Relaxed crystal structures

AuV2S4 (Imm2), relaxed in r2SCAN:
{"group": "Imm2", "cell": {"a": 3.23, "b": 14.919, "c": 5.631}, "sites": [["Au", "2a", 0, 0, 0], ["V", "4d", 0, 0.2499, 0.3331], ["S", "4d", 0, 0.1535, 1.001], ["S", "4d", 0, 0.3463, 1.0009]]}

UVS3 (Pnma), relaxed in r2SCAN:
{"group": "Pnma", "cell": {"a": 6.993, "b": 9.104, "c": 6.19}, "sites": [["U", "4c", 0.1122, 0.25, 0.9491], ["V", "4b", 0, 0, 0.5], ["S", "4c", 0.4587, 0.25, 0.1403], ["S", "8d", 0.3159, 0.0629, 0.6676]]}

Th4VS5 (R-3m), relaxed in r2SCAN:
{"group": "R-3m", "cell": {"a": 3.916, "c": 49.365}, "sites": [["V", "3a", 0, 0, 0], ["Th", "6c", 0, 0, 0.3955], ["Th", "6c", 0, 0, 0.2022], ["S", "6c", 0, 0, 0.3084], ["S", "6c", 0, 0, 0.0965], ["S", "3b", 0, 0, 0.5]]}

Th2VS5 (C2/c), relaxed in r2SCAN:
{"group": "C2/c", "cell": {"a": 15.082, "b": 6.454, "c": 7.175, "beta": 96.21}, "sites": [["Th", "8f", 0.3951, 0.7251, 0.9272], ["V", "4c", 0.25, 0.25, 0], ["S", "8f", 0.2785, 0.4245, 0.6928], ["S", "8f", 0.4099, 0.1267, 0.0692], ["S", "4e", 0, 0.071, 0.25]]}

Pa4VS5 (R-3m), relaxed in r2SCAN:
{"group": "R-3m", "cell": {"a": 3.777, "c": 48.779}, "sites": [["V", "3a", 0, 0, 0], ["Pa", "6c", 0, 0, 0.3966], ["Pa", "6c", 0, 0, 0.2011], ["S", "6c", 0, 0, 0.3071], ["S", "6c", 0, 0, 0.0977], ["S", "3b", 0, 0, 0.5]]}

Pa4VSeS4 (R3m), relaxed in r2SCAN:
{"group": "R3m", "cell": {"a": 3.845, "c": 48.457}, "sites": [["V", "3a", 0, 0, 0], ["Se", "3a", 0, 0, 0.6973], ["Pa", "3a", 0, 0, 0.4048], ["S", "3a", 0, 0, 0.1047], ["Pa", "3a", 0, 0, 0.8047], ["S", "3a", 0, 0, 0.5049], ["Pa", "3a", 0, 0, 0.205], ["S", "3a", 0, 0, 0.9054], ["Pa", "3a", 0, 0, 0.6056], ["S", "3a", 0, 0, 0.3088]]}

Th2VS5 (Pbam), relaxed in r2SCAN:
{"group": "Pbam", "cell": {"a": 10.746, "b": 7.657, "c": 4.007}, "sites": [["V", "2a", 0, 0, 0], ["Th", "4h", 0.3235, 0.075, 0.5], ["S", "2c", 0.5, 0, 0], ["S", "4h", 0.0707, 0.1837, 0.5], ["S", "4g", 0.2974, 0.3513, 0]]}

Pa2VS5 (C2/c), relaxed in r2SCAN:
{"group": "C2/c", "cell": {"a": 14.823, "b": 6.308, "c": 7.136, "beta": 96.26}, "sites": [["Pa", "8f", 0.3948, 0.7206, 0.9245], ["V", "4c", 0.25, 0.25, 0], ["S", "8f", 0.2794, 0.4199, 0.6917], ["S", "8f", 0.4105, 0.1231, 0.0737], ["S", "4e", 0, 0.0783, 0.25]]}

Th2NbVS6 (P21/c), relaxed in r2SCAN:
{"group": "P2_1/n", "cell": {"a": 6.299, "b": 7.187, "c": 9.217, "beta": 89.97}, "sites": [["Th", "4e", 0.9528, 0.1115, 0.2537], ["V", "2b", 0.5, 0, 0], ["Nb", "2c", 0.5, 0, 0.5], ["S", "4e", 0.1417, 0.4578, 0.2549], ["S", "4e", 0.6617, 0.3108, 0.0596], ["S", "4e", 0.6679, 0.3199, 0.4407]]}
